Relaxed point defects in CaPbO3 (R-3)

Each is one defect in a periodic cell, named by the atoms that it adds and removes. Nearby atoms may have rearranged, and its site needn't be the most stable one. Unless it was free, the lattice is the bulk crystal's, which may come from another functional.

O in place of one Ca atom (Ca11O37Pb12, charge +1, atomic moments summing to 0.9 μB), loosely relaxed in r2SCAN:
60
Lattice="-2.8552 8.2424 -5.1193 -5.7105 6.5939 5.1193 5.7105 6.5939 5.1193" pbc="T T T"
O -1.652 9.749 -3.851
O -2.156 6.455 -3.845
Pb -2.837 8.246 -2.774
O -1.063 8.33 -1.506
O -3.798 9.707 -1.456
O -0.78 11.681 -1.363
O -0.874 4.733 -1.343
Ca -0.085 6.686 -0.38
Ca -2.912 11.475 -0.444
Ca 0.013 3.298 0.448
Ca -5.739 13.195 0.486
Ca 0.032 13.185 0.45
O -2.474 8.228 0.789
O -4.679 15.104 1.217
O -2.136 3.28 1.312
O -2.043 9.439 1.293
O 1.134 11.337 1.271
O 0.954 15.113 1.309
O -1.655 16.393 1.34
O 0.808 5.264 1.408
O -1.905 7.11 1.372
O -5.126 8.075 1.383
O 0.8 8.066 1.405
O -4.479 11.423 1.361
O -2.124 12.936 1.352
Pb -2.847 14.847 2.249
Pb 2.831 4.934 2.284
Pb 0.14 9.844 2.34
Pb -5.693 9.883 2.287
Pb -2.997 4.874 2.358
Pb 2.921 11.552 2.805
Pb 0.007 16.44 2.819
Pb -5.695 16.497 2.754
Pb -2.955 11.646 2.946
Pb 0.117 6.617 2.97
O -0.969 11.236 3.615
O -1.226 5.119 3.661
O 2.109 13.269 3.671
O -1.186 14.877 3.726
O -3.775 16.259 3.712
O -3.82 6.291 3.767
O -0.67 8.387 3.819
O -4.006 10.032 3.803
O 1.704 10.048 3.82
O -3.689 13.405 3.797
O -0.716 18.213 3.838
O 1.989 6.344 3.853
Ca -2.861 8.216 4.627
Ca 2.886 8.287 4.736
Ca 0.136 13.234 4.723
Ca -2.862 18.129 4.686
Ca -2.814 14.841 5.503
Ca -0.024 9.892 5.564
O -2.164 9.774 6.394
O -1.742 13.015 6.409
O 0.892 11.775 6.47
O -1.923 16.743 6.471
Pb -0.08 13.214 7.972
O -1.186 11.634 8.874
O -0.733 15.009 8.954

O in place of one Ca atom (Ca11O37Pb12, charge -1, atomic moments summing to 0.9 μB), loosely relaxed in r2SCAN:
60
Lattice="-2.8552 8.2424 -5.1193 -5.7105 6.5939 5.1193 5.7105 6.5939 5.1193" pbc="T T T"
O -2.154 6.463 -3.722
Pb -2.78 8.424 -3.02
O -1.14 8.365 -1.601
O -3.745 9.797 -1.607
O -0.882 4.737 -1.418
O -0.731 11.677 -1.329
Ca -0.191 6.731 -0.365
Ca -2.842 11.404 -0.346
Ca -0.062 3.415 0.412
Ca -5.674 13.193 0.478
Ca -0.017 13.158 0.462
O 1.237 1.694 1.203
O -2.214 3.201 1.282
O 0.954 5.241 1.341
O 0.96 15.083 1.259
O -4.727 15.155 1.284
O -1.643 6.394 1.425
O 0.728 8.123 1.365
O -1.869 10.277 1.434
O -4.505 11.441 1.365
O 1.241 11.418 1.364
O -2.119 13.084 1.377
O -1.671 16.372 1.356
O -4.98 8.032 1.475
Pb -2.891 4.967 2.339
Pb 2.834 4.977 2.31
Pb -5.584 9.857 2.269
Pb -0.024 9.884 2.312
Pb -2.858 14.848 2.298
Pb 2.967 11.368 2.706
Pb -5.664 16.545 2.775
Pb -0.006 16.493 2.814
Pb -0.029 6.557 2.884
Pb -2.822 11.595 2.909
O 1.668 13.809 3.603
O 1.718 9.983 3.748
O 1.877 6.32 3.834
O -0.681 8.387 3.834
O 4.948 8.449 3.847
O -4.014 10.068 3.833
O -3.675 13.365 3.796
O -1.176 14.951 3.794
O -3.78 16.273 3.775
O -0.719 18.267 3.822
O -1.17 5.004 3.855
O -3.819 6.325 3.914
O -0.895 11.338 3.878
O 2.263 12.839 4.36
Ca -2.829 8.285 4.628
Ca 2.837 8.213 4.706
Ca -2.832 18.171 4.653
Ca -0.069 13.222 4.941
Ca -2.914 14.845 5.526
Ca 0.041 9.899 5.552
O -1.812 16.7 6.361
O -2.063 9.815 6.471
O -1.754 13.157 6.567
O 0.825 11.728 6.658
Pb -0.024 13.222 8.09
O -1.219 11.684 8.974

O in place of one Ca atom (Ca11O37Pb12, charge -3, atomic moments summing to 0.9 μB), loosely relaxed in r2SCAN:
60
Lattice="-2.8552 8.2424 -5.1193 -5.7105 6.5939 5.1193 5.7105 6.5939 5.1193" pbc="T T T"
O -2.095 6.428 -3.812
Pb -2.82 8.232 -2.758
O -3.362 10.317 -2.358
O -1.093 8.347 -1.427
O -0.933 4.655 -1.283
O -0.722 11.623 -1.342
O -4.01 13.188 -1.256
O -4.35 9.256 -0.691
Ca -0.151 6.62 -0.315
Ca -2.916 11.184 -0.322
Ca -0.022 13.085 0.451
Ca -5.673 13.188 0.459
Ca -0.041 3.152 0.638
O -7.195 16.169 1.146
O 1.208 11.326 1.29
O -4.656 15.083 1.274
O 0.946 5.132 1.387
O 0.784 8.041 1.409
O -2.103 13.019 1.385
O 0.909 14.977 1.393
O -1.676 16.37 1.366
O -1.614 6.42 1.463
O -5.028 8.085 1.54
O -1.892 10.18 1.501
O -4.529 11.47 1.476
Pb 2.862 4.91 2.303
Pb -2.864 4.961 2.308
Pb 0.004 9.839 2.308
Pb -2.821 14.814 2.304
Pb -5.641 9.889 2.395
Pb -5.687 16.46 2.745
Pb 2.896 11.478 2.794
Pb 0.054 16.492 2.83
Pb -0.002 6.502 2.92
Pb -2.795 11.565 2.957
O 1.704 9.947 3.745
O 2.179 13.222 3.691
O -3.781 6.3 3.83
O 1.924 6.279 3.842
O -3.669 13.323 3.834
O -1.227 14.926 3.788
O -3.795 16.235 3.767
O -0.737 18.267 3.786
O -0.644 8.35 3.861
O 4.952 8.362 3.929
O -4.005 10.037 3.913
O -0.826 11.38 3.854
Ca -2.798 8.227 4.606
Ca 2.82 8.192 4.732
Ca -2.821 18.096 4.708
Ca 0.246 13.414 4.793
Ca 0.074 9.943 5.543
Ca -2.858 14.801 5.535
O 3.366 9.815 6.311
O -2.045 9.763 6.439
O 0.908 11.822 6.52
O -1.714 13.087 6.543
O -1.858 16.686 6.473
Pb -0.017 13.189 8.055
O -1.171 11.608 8.941

O in place of one Pb atom (Ca12O37Pb11, charge +2, atomic moments summing to 3.3 μB), loosely relaxed in r2SCAN:
60
Lattice="-2.8552 8.2424 -5.1193 -5.7105 6.5939 5.1193 5.7105 6.5939 5.1193" pbc="T T T"
O -2.304 9.471 -3.815
O -3.088 8.41 -3.552
O -0.949 4.669 -1.313
O -0.7 11.684 -1.315
O -1.131 8.498 -1.189
O -3.976 9.709 -1.103
Ca -0.022 6.63 -0.442
Ca -2.78 11.604 -0.386
Ca -0.052 3.361 0.385
Ca -2.805 8.286 0.404
Ca -5.636 13.206 0.389
Ca 0.032 13.203 0.416
O 1.285 15.181 1.246
O 0.937 5.207 1.333
O -1.66 6.504 1.347
O -4.965 8.106 1.327
O -4.495 11.415 1.32
O -1.593 16.288 1.271
O -2.127 3.131 1.381
O 0.775 8.129 1.353
O -1.916 10.178 1.382
O 1.188 11.485 1.416
O -7.63 12.704 1.384
O -2.075 13.058 1.35
O -4.829 15.127 1.357
Pb -2.856 14.815 2.248
Pb 2.847 4.938 2.275
Pb -2.848 4.999 2.273
Pb -5.675 9.895 2.269
Pb -0.008 9.896 2.291
Pb 0.031 6.599 2.835
Pb -2.851 11.536 2.877
Pb 2.854 11.455 2.889
Pb -5.665 16.447 2.948
Pb -0.1 16.589 2.864
O -1.116 14.946 3.713
O -3.686 16.241 3.739
O -1.162 5.065 3.77
O 1.939 6.322 3.796
O -3.814 6.358 3.799
O -0.701 8.369 3.802
O -4.047 9.999 3.804
O 1.65 9.989 3.81
O -0.959 11.247 3.841
O -3.587 13.346 3.769
O -0.796 18.355 3.763
O 2.165 13.158 4.075
Ca -2.799 8.239 4.613
Ca 2.849 8.267 4.624
Ca -0.074 13.18 4.729
Ca -2.885 18.147 4.683
Ca -2.843 14.85 5.526
Ca -0.033 9.864 5.576
O 0.963 11.801 6.414
O -1.875 16.784 6.412
O -2.284 9.65 6.458
O -1.691 13.064 6.455
Pb -0.003 13.207 7.947
O -1.17 11.659 8.881
O -0.753 14.997 8.872

O in place of one Pb atom (Ca12O37Pb11, charge -2), loosely relaxed in r2SCAN:
60
Lattice="-2.8552 8.2424 -5.1193 -5.7105 6.5939 5.1193 5.7105 6.5939 5.1193" pbc="T T T"
O -2.358 6.753 -3.932
O -2.828 8.068 -3.864
O -1.56 9.725 -3.897
Pb -0.113 9.769 -2.296
O -0.93 4.709 -1.355
O -0.732 11.641 -1.332
O -0.959 8.306 -1.141
O -3.916 9.839 -1.077
Ca 0.068 6.542 -0.364
Ca -2.841 11.6 -0.36
Ca -2.841 8.24 0.096
Ca -5.766 13.232 0.395
Ca 0 3.178 0.45
Ca 0.043 13.177 0.452
O -2.123 3.188 1.3
O 1.206 11.397 1.32
O -4.707 15.041 1.311
O 0.853 15.081 1.281
O 0.909 5.108 1.385
O -1.681 6.493 1.369
O -4.993 8.124 1.361
O 0.827 8.054 1.415
O -1.925 10.129 1.375
O -4.55 11.567 1.437
O -2.055 13.056 1.406
O -1.653 16.389 1.374
Pb -2.889 4.949 2.259
Pb 2.847 4.891 2.302
Pb -5.694 9.94 2.267
Pb 0.008 9.856 2.271
Pb -2.824 14.859 2.32
Pb 0.14 16.444 2.844
Pb -0.016 6.558 2.858
Pb -2.832 11.547 2.876
Pb 2.81 11.615 2.907
O 1.685 9.955 3.745
O -0.764 18.291 3.743
O -1.221 5.066 3.818
O 1.882 6.282 3.817
O -3.791 6.372 3.767
O -0.701 8.366 3.802
O -4.035 10.014 3.798
O -0.92 11.257 3.809
O -1.174 14.988 3.826
O -3.813 16.229 3.764
O -3.516 13.326 3.865
O 2.009 13.111 4.021
Ca -2.888 18.111 4.585
Ca 2.819 8.206 4.711
Ca -2.814 8.255 4.677
Ca -0.061 13.186 4.757
Ca 0.022 9.869 5.546
Ca -2.829 14.918 5.565
O -1.891 16.949 6.418
O -2.082 9.729 6.471
O 0.844 11.764 6.538
O -1.74 13.105 6.518
Pb -0.022 13.224 8.004
O -1.196 11.664 8.91
O -0.804 15.025 8.866

O in place of one Pb atom (Ca12O37Pb11, charge -4), loosely relaxed in r2SCAN:
60
Lattice="-2.8552 8.2424 -5.1193 -5.7105 6.5939 5.1193 5.7105 6.5939 5.1193" pbc="T T T"
O -2.659 9.368 -4.009
Pb -0.014 9.789 -2.188
O -0.905 4.663 -1.362
O -0.734 11.675 -1.305
O -0.976 8.335 -1.109
O -3.96 9.805 -1.011
Ca 0.02 6.524 -0.402
Ca -2.855 11.571 -0.37
Ca -2.854 8.217 0.118
Ca -0.061 3.227 0.369
Ca 0.077 13.187 0.449
Ca -5.786 13.233 0.455
O -2.154 3.23 1.279
O 0.945 5.133 1.345
O 1.154 11.363 1.282
O -7.736 12.775 1.251
O -4.711 15.068 1.347
O 0.536 15.089 1.291
O -1.67 6.493 1.371
O 0.796 8.044 1.387
O -4.943 8.075 1.385
O -1.917 10.108 1.37
O -4.542 11.52 1.406
O -2.078 13.042 1.368
O -1.792 16.52 1.425
Pb -5.73 9.903 2.212
Pb 2.868 4.869 2.302
Pb -2.878 4.951 2.29
Pb 0.031 9.867 2.268
Pb -2.788 14.867 2.297
Pb 0.014 6.559 2.831
Pb -2.855 11.525 2.844
Pb 2.868 11.669 2.798
Pb 0.159 16.424 2.812
O -4.021 9.961 3.744
O 1.687 10.02 3.735
O -1.166 5.07 3.802
O 1.917 6.313 3.775
O -3.754 6.39 3.794
O -0.671 8.371 3.798
O -0.946 11.285 3.793
O -3.576 13.295 3.805
O -1.184 14.949 3.822
O -3.775 16.183 3.831
O -0.692 18.264 3.753
O 2.045 13.077 4.057
Ca 2.788 8.236 4.741
Ca -2.763 8.276 4.683
Ca -2.778 18.071 4.694
Ca -0.014 13.194 4.758
Ca 0.035 9.952 5.524
Ca -2.851 14.781 5.54
O -4.248 8.419 6.38
O -2.009 9.735 6.496
O -1.697 13.033 6.492
O -1.946 16.601 6.457
O 0.864 11.788 6.577
Pb -0.015 13.219 8.06
O -0.869 15.012 8.797
O -1.16 11.62 8.92

O in place of one Pb atom (Ca12O37Pb11, charge +1, atomic moments summing to 0.8 μB), loosely relaxed in r2SCAN:
60
Lattice="-2.8552 8.2424 -5.1193 -5.7105 6.5939 5.1193 5.7105 6.5939 5.1193" pbc="T T T"
O -2.198 9.455 -3.944
O -3.004 8.457 -3.54
O -0.953 4.683 -1.333
O -0.722 11.67 -1.301
O -1.039 8.42 -1.209
O -3.917 9.765 -1.199
Ca -0.003 6.604 -0.418
Ca -2.854 11.578 -0.392
Ca -2.847 8.322 0.23
Ca -0.072 3.345 0.372
Ca -5.686 13.232 0.41
Ca 0.026 13.168 0.423
O 1.431 15.142 1.125
O -2.133 3.164 1.348
O -1.689 6.534 1.343
O -4.97 8.096 1.325
O -4.764 15.136 1.334
O -1.522 16.305 1.35
O 0.914 5.173 1.368
O 0.785 8.105 1.397
O -1.944 10.151 1.384
O 1.174 11.429 1.391
O -4.527 11.501 1.402
O -7.742 12.832 1.356
O -2.059 13.049 1.375
Pb -5.66 9.897 2.248
Pb 2.828 4.925 2.304
Pb -2.862 5.001 2.256
Pb -0.034 9.875 2.306
Pb -2.814 14.826 2.281
Pb 0.012 6.591 2.849
Pb -2.859 11.543 2.885
Pb 2.853 11.451 2.855
Pb -5.669 16.431 2.943
Pb 0.011 16.584 2.966
O -3.693 16.249 3.749
O -1.193 5.089 3.788
O 1.924 6.318 3.828
O -3.827 6.375 3.79
O -0.695 8.366 3.833
O -4.054 9.995 3.814
O 1.653 9.979 3.808
O -3.566 13.345 3.81
O -1.135 14.936 3.76
O -0.803 18.381 3.757
O -0.968 11.222 3.853
O 2.093 13.117 4.037
Ca -2.801 8.239 4.618
Ca 2.845 8.271 4.666
Ca -0.106 13.161 4.748
Ca -2.87 18.147 4.663
Ca -2.847 14.859 5.543
Ca -0.009 9.838 5.603
O 0.923 11.792 6.431
O -1.867 16.802 6.395
O -2.282 9.651 6.473
O -1.717 13.053 6.472
Pb -0.016 13.216 7.953
O -0.798 15.021 8.823
O -1.177 11.653 8.884

O in place of one Pb atom (Ca12O37Pb11, charge -1, atomic moments summing to 0.9 μB), loosely relaxed in r2SCAN:
60
Lattice="-2.8552 8.2424 -5.1193 -5.7105 6.5939 5.1193 5.7105 6.5939 5.1193" pbc="T T T"
O -2.432 7.074 -3.947
O -2.886 8.181 -3.566
Pb -0.104 9.78 -2.29
O -0.921 4.703 -1.352
O -0.698 11.64 -1.303
O -0.989 8.285 -1.207
O -3.913 9.814 -1.127
Ca 0.073 6.56 -0.373
Ca -2.842 11.576 -0.384
Ca -2.843 8.219 0.094
Ca -0.023 3.242 0.436
Ca 0.011 13.123 0.447
Ca -5.718 13.226 0.377
O 1.3 1.627 1.24
O -2.156 3.174 1.309
O -4.98 8.127 1.325
O -1.938 10.111 1.35
O 1.224 11.376 1.336
O -4.713 15.048 1.301
O 0.875 15.052 1.318
O 0.927 5.13 1.385
O -1.683 6.489 1.358
O 0.819 8.052 1.396
O -4.546 11.556 1.414
O -2.067 13.039 1.399
O -1.599 16.333 1.378
Pb 2.861 4.891 2.309
Pb -2.889 4.96 2.263
Pb -0.02 9.829 2.251
Pb -5.67 9.934 2.253
Pb -2.839 14.835 2.322
Pb -0.008 6.553 2.856
Pb -2.827 11.536 2.868
Pb 0.086 16.493 2.894
Pb 2.793 11.476 2.973
O -1.217 5.048 3.8
O 1.887 6.267 3.826
O -3.807 6.378 3.785
O -0.712 8.351 3.795
O 1.667 9.866 3.759
O -4.037 10.022 3.788
O -0.903 11.233 3.789
O -1.175 14.983 3.828
O -3.808 16.198 3.767
O -0.812 18.33 3.765
O 2.034 13.099 3.919
O -3.507 13.312 3.86
Ca -2.942 18.073 4.57
Ca 2.847 8.168 4.702
Ca -2.824 8.273 4.685
Ca -0.044 13.17 4.717
Ca 0.041 9.841 5.55
Ca -2.818 14.903 5.572
O -1.886 16.99 6.423
O -2.039 9.734 6.506
O 0.867 11.772 6.499
O -1.719 13.089 6.503
Pb -0.015 13.223 7.96
O -0.793 15.025 8.847
O -1.177 11.695 8.951

O in place of one Pb atom (Ca12O37Pb11, charge -3, atomic moments summing to 0.9 μB), loosely relaxed in r2SCAN:
60
Lattice="-2.8552 8.2424 -5.1193 -5.7105 6.5939 5.1193 5.7105 6.5939 5.1193" pbc="T T T"
O -2.578 7.645 -3.917
Pb -0.15 9.791 -2.291
O -0.926 4.701 -1.364
O -0.692 11.687 -1.277
O -0.988 8.333 -1.115
O -3.954 9.843 -1.051
Ca 0.042 6.557 -0.382
Ca -2.815 11.588 -0.381
Ca -2.869 8.235 0.1
Ca -5.683 13.225 0.334
Ca -0.019 3.239 0.44
Ca 0.068 13.222 0.493
O -7.819 12.936 1.22
O 1.344 1.771 1.291
O -2.153 3.237 1.259
O 1.199 11.386 1.321
O -4.737 15.045 1.301
O 0.668 15.151 1.304
O 0.934 5.157 1.371
O -1.678 6.505 1.35
O -4.977 8.115 1.372
O 0.796 8.063 1.402
O -1.95 10.132 1.36
O -4.556 11.55 1.416
O -2.086 13.077 1.385
O -1.779 16.484 1.405
Pb -2.889 4.965 2.242
Pb -0.018 9.866 2.245
Pb 2.862 4.895 2.327
Pb -5.703 9.926 2.253
Pb -2.854 14.893 2.313
Pb -0.011 6.581 2.848
Pb 0.121 16.445 2.826
Pb -2.85 11.567 2.852
Pb 2.805 11.555 2.92
O 1.652 9.927 3.736
O -0.756 18.301 3.727
O -1.174 5.048 3.771
O 1.886 6.309 3.812
O -3.746 6.404 3.755
O -0.739 8.387 3.776
O -4.037 10.029 3.776
O -0.926 11.304 3.77
O -3.551 13.32 3.846
O -1.224 15 3.842
O -3.875 16.188 3.795
O 2.005 13.081 4.01
Ca -2.875 18.044 4.571
Ca 2.798 8.213 4.742
Ca -2.832 8.309 4.748
Ca -0.071 13.22 4.759
Ca 0.025 9.933 5.506
Ca -2.86 14.866 5.562
O -1.923 16.806 6.446
O -1.971 9.801 6.518
O 0.849 11.805 6.533
O -1.726 13.109 6.536
Pb -0.008 13.221 8.033
O -0.794 15.015 8.888
O -1.158 11.671 8.958

O in place of one Pb atom (Ca12O37Pb11, charge +3, atomic moments summing to 2.5 μB), loosely relaxed in r2SCAN:
60
Lattice="-2.8552 8.2424 -5.1193 -5.7105 6.5939 5.1193 5.7105 6.5939 5.1193" pbc="T T T"
O -2.043 7.028 -3.758
O -1.77 9.309 -3.839
O -2.62 8.26 -3.597
O -0.714 11.661 -1.379
O -1.012 4.644 -1.292
O -3.664 9.608 -1.249
O -0.829 8.515 -0.923
Ca 0.073 6.459 -0.397
Ca -2.809 11.526 -0.378
Ca -2.827 8.271 0.42
Ca -5.583 13.232 0.377
Ca -0.053 13.226 0.352
Ca -0.023 3.216 0.489
O -1.571 16.035 1.068
O 0.681 8.199 1.19
O 0.914 5.14 1.338
O -1.659 6.457 1.321
O -4.986 8.122 1.328
O -0.253 15.366 1.273
O -2.142 3.07 1.395
O -1.939 10.163 1.394
O -4.54 11.478 1.428
O 1.236 11.577 1.396
O -2.099 13 1.394
O -4.744 15.124 1.415
Pb -2.839 4.931 2.247
Pb 2.858 4.973 2.218
Pb -5.669 9.896 2.307
Pb -0.026 9.93 2.256
Pb -2.821 14.736 2.368
Pb -0.013 6.571 2.816
Pb -2.849 11.512 2.913
Pb 2.835 11.482 2.874
Pb -5.546 16.522 2.9
Pb 0.201 16.553 3.113
O -3.772 6.325 3.748
O 1.929 6.363 3.668
O 1.625 9.996 3.74
O -3.607 16.332 3.717
O -1.158 5.03 3.775
O -0.694 8.364 3.75
O -0.936 11.236 3.841
O -1.151 15.048 3.83
O -0.756 18.318 3.797
O -4.062 10.013 3.862
O -3.511 13.326 3.887
O 2.165 13.207 4.001
Ca 2.886 8.304 4.478
Ca -2.793 8.222 4.595
Ca -0.096 13.195 4.718
Ca -2.847 18.219 4.673
Ca 0.021 9.841 5.529
Ca -2.833 14.936 5.567
O -2.21 9.702 6.403
O 0.963 11.777 6.392
O -1.873 16.933 6.434
O -1.681 13.125 6.465
Pb 0.029 13.187 7.927
O -1.19 11.695 8.891
O -0.678 14.969 8.918

Ca in place of one O atom (Ca13O35Pb12, charge +2), loosely relaxed in r2SCAN:
60
Lattice="-2.8552 8.2424 -5.1193 -5.7105 6.5939 5.1193 5.7105 6.5939 5.1193" pbc="T T T"
O -1.754 9.779 -3.798
Pb -2.997 8.23 -3.271
Pb -0.091 9.7 -1.79
O -3.723 9.679 -1.631
O -0.891 4.73 -1.425
O -0.773 11.786 -1.318
Ca -2.874 11.585 -0.532
Ca 0.131 6.515 -0.417
Ca -2.902 8.303 -0.117
Ca 0.021 3.282 0.34
Ca -5.643 13.144 0.328
Ca -0.065 13.192 0.359
O 0.809 15.134 1.143
O -2.11 3.177 1.21
O -1.728 6.642 1.236
O 1.213 11.452 1.24
O -7.749 13.054 1.21
O 0.961 5.185 1.27
O -4.754 8.137 1.261
O 0.76 8.121 1.273
O -1.923 9.987 1.252
O -4.483 11.378 1.277
O -2.159 13.037 1.285
O -1.707 16.38 1.259
O -4.814 14.892 1.507
Pb -2.801 4.947 2.161
Pb -5.689 9.895 2.199
Pb 0.059 9.93 2.196
Pb 2.893 4.88 2.277
Pb -2.849 14.849 2.282
Ca -2.81 8.251 2.566
Pb 2.907 11.544 2.71
Pb -0.036 16.514 2.719
Pb 0.079 6.604 2.78
Pb -2.835 11.573 2.781
O 2.165 13.396 3.519
O -1.162 5.1 3.647
O 1.97 6.402 3.671
O -3.713 6.476 3.705
O -0.823 8.366 3.727
O -3.902 9.906 3.729
O 1.682 10.07 3.704
O -0.913 11.268 3.675
O -1.067 14.915 3.693
O -0.691 18.314 3.678
O -3.516 13.287 3.816
O -3.634 16.185 3.825
Ca 2.849 8.292 4.572
Ca 0.037 13.147 4.611
Ca -2.834 18.133 4.566
Ca -2.751 8.188 5.271
Ca 0.007 9.922 5.511
Ca -2.77 14.816 5.513
O 0.989 11.818 6.4
O -1.598 12.998 6.392
O -1.863 16.756 6.371
O -1.975 9.649 6.718
Pb 0.01 13.158 7.903
O -0.714 14.994 8.763
O -1.145 11.718 8.929

Ca in place of one O atom (Ca13O35Pb12, charge +4), loosely relaxed in r2SCAN:
60
Lattice="-2.8552 8.2424 -5.1193 -5.7105 6.5939 5.1193 5.7105 6.5939 5.1193" pbc="T T T"
O -1.687 9.566 -3.857
O -2.125 6.429 -3.782
Pb -3.034 8.151 -2.977
O -0.759 11.458 -1.471
O -3.672 9.536 -1.409
O -0.947 4.639 -1.334
Ca -2.956 11.546 -0.506
Ca 0.052 6.375 -0.345
Ca 0.043 9.946 0.007
Ca -0.007 3.189 0.401
Ca -5.712 13.162 0.382
Ca -0.053 13.198 0.37
Ca -3.046 8.213 0.542
O -4.687 15.064 1.18
O 0.896 5.137 1.342
O -1.679 6.536 1.339
O -5.086 8.084 1.326
O 0.68 8.197 1.33
O -1.8 10.036 1.34
O -4.542 11.332 1.258
O -2.134 12.963 1.293
O 0.8 15.046 1.319
O -2.097 3.102 1.369
O 1.065 11.346 1.386
O -1.705 16.364 1.407
Pb -2.851 4.923 2.233
Pb 2.827 5.016 2.225
Pb -5.776 9.861 2.264
Pb -2.799 14.764 2.253
Pb -5.588 16.603 2.277
Pb -0.029 9.874 2.712
Pb -0.027 6.558 2.832
Pb -2.926 11.519 2.781
Pb 2.869 11.514 2.854
Pb -0.014 16.481 2.871
O -1.218 5.06 3.747
O -4.078 9.976 3.705
O -3.663 13.349 3.715
O -3.962 16.253 3.693
O -3.836 6.266 3.753
O 1.886 6.293 3.757
O 2.264 13.358 3.797
O -1.199 14.95 3.804
O -0.712 18.254 3.785
O -1.076 11.3 3.884
O -0.644 8.283 3.965
O 1.684 10.116 3.971
Ca -2.871 8.188 4.385
Ca 2.806 8.235 4.707
Ca 0.003 13.162 4.68
Ca -2.774 18.138 4.678
Ca -2.813 14.785 5.545
Ca 0.02 9.921 5.742
O -2.235 9.905 6.146
O 0.956 11.841 6.44
O -1.675 13.07 6.439
O -2.003 16.732 6.469
Pb -0.038 13.153 7.965
O -1.233 11.528 8.825
O -0.775 14.92 8.917

Ca in place of one O atom (Ca13O35Pb12, charge -2), loosely relaxed in r2SCAN:
60
Lattice="-2.8552 8.2424 -5.1193 -5.7105 6.5939 5.1193 5.7105 6.5939 5.1193" pbc="T T T"
Pb -2.973 8.178 -3.065
O -0.938 4.618 -1.325
O -3.847 9.678 -1.27
O -0.762 11.727 -1.247
Ca -2.926 11.584 -0.485
Ca 0.043 6.416 -0.431
Ca 0.197 10.116 0.11
Ca -0.01 3.227 0.329
Ca -5.646 13.222 0.303
Ca -3.063 8.273 0.426
Ca -0.07 13.314 0.38
O 0.707 7.977 1.085
O -1.986 10.166 1.131
O -4.644 15.033 1.184
O 0.944 5.092 1.296
O -1.7 6.553 1.267
O -5.102 8.083 1.31
O -4.61 11.424 1.266
O 1.27 11.709 1.27
O -2.144 13.081 1.329
O 0.703 15.166 1.277
O -2.052 3.149 1.373
O -7.506 12.784 1.409
O -1.713 16.449 1.479
Pb -2.838 4.951 2.181
Pb -5.801 9.901 2.227
Pb 2.849 4.847 2.324
Pb -2.873 14.87 2.348
Pb -5.995 16.184 2.522
Pb 0.035 6.603 2.723
Pb -2.892 11.511 2.707
Pb 0.025 9.892 2.791
Pb 2.847 11.585 2.868
Pb -0.004 16.475 2.892
O -1.152 5.079 3.645
O -4.057 9.948 3.614
O -3.735 6.376 3.678
O 1.958 6.418 3.664
O -3.659 13.279 3.713
O -0.707 18.31 3.748
O -1.148 14.852 3.799
O 2.134 13.276 3.941
O -3.717 16.233 3.904
O -0.548 8.165 4.074
O -1.255 11.241 4.082
O 1.767 10.271 4.195
Ca -2.775 8.284 4.547
Ca 2.767 8.318 4.737
Ca -0.014 13.071 4.721
Ca -2.72 18.151 4.772
Ca -2.817 14.683 5.529
Ca -0.073 9.89 5.813
O -4.485 8.122 5.964
O -2.175 9.637 6.533
O 0.892 11.798 6.531
O -1.678 12.955 6.494
O -2.071 16.572 6.554
Pb -0.026 13.193 8.013
O -1.137 11.619 8.95
O -0.852 14.96 8.858

Ca in place of one O atom (Ca13O35Pb12, charge +3, atomic moments summing to 0.8 μB), loosely relaxed in r2SCAN:
60
Lattice="-2.8552 8.2424 -5.1193 -5.7105 6.5939 5.1193 5.7105 6.5939 5.1193" pbc="T T T"
O -1.69 9.763 -3.685
Pb -3.015 8.21 -3.266
Pb 0.033 9.885 -1.974
O -3.721 9.663 -1.64
O -0.896 4.708 -1.4
O -0.801 11.784 -1.341
Ca -2.903 11.568 -0.522
Ca 0.133 6.499 -0.42
Ca -2.942 8.286 -0.113
Ca -5.634 13.148 0.342
Ca 0.023 3.264 0.371
Ca -0.064 13.181 0.361
O 0.802 15.128 1.143
O -2.117 3.165 1.215
O -1.731 6.63 1.227
O -1.921 9.978 1.223
O 1.222 11.452 1.236
O -7.736 13.06 1.228
O 0.968 5.182 1.268
O -4.775 8.13 1.273
O 0.744 8.113 1.261
O -4.49 11.372 1.298
O -2.167 13.021 1.272
O -1.723 16.367 1.268
O -4.838 14.933 1.557
Pb -2.8 4.944 2.162
Pb 2.897 4.948 2.249
Pb -5.696 9.885 2.225
Pb 0.058 9.931 2.179
Pb -2.825 14.818 2.279
Ca -2.799 8.248 2.534
Pb 2.905 11.528 2.731
Pb -0.041 16.521 2.722
Pb 0.066 6.607 2.777
Pb -2.839 11.557 2.783
O 2.155 13.384 3.517
O -1.162 5.105 3.654
O 1.957 6.379 3.678
O -3.704 6.482 3.715
O -0.833 8.364 3.724
O -3.895 9.887 3.74
O 1.671 10.052 3.697
O -0.918 11.261 3.663
O -1.087 14.94 3.708
O -0.673 18.319 3.693
O -3.509 13.294 3.806
O -3.644 16.199 3.832
Ca 2.852 8.284 4.566
Ca 0.02 13.144 4.606
Ca -2.797 18.156 4.602
Ca -2.761 8.188 5.206
Ca 0.025 9.921 5.494
Ca -2.779 14.824 5.529
O 0.988 11.817 6.404
O -1.593 13.03 6.389
O -1.863 16.755 6.386
O -1.998 9.681 6.68
Pb 0.022 13.154 7.907
O -0.691 14.973 8.806
O -1.156 11.694 8.903
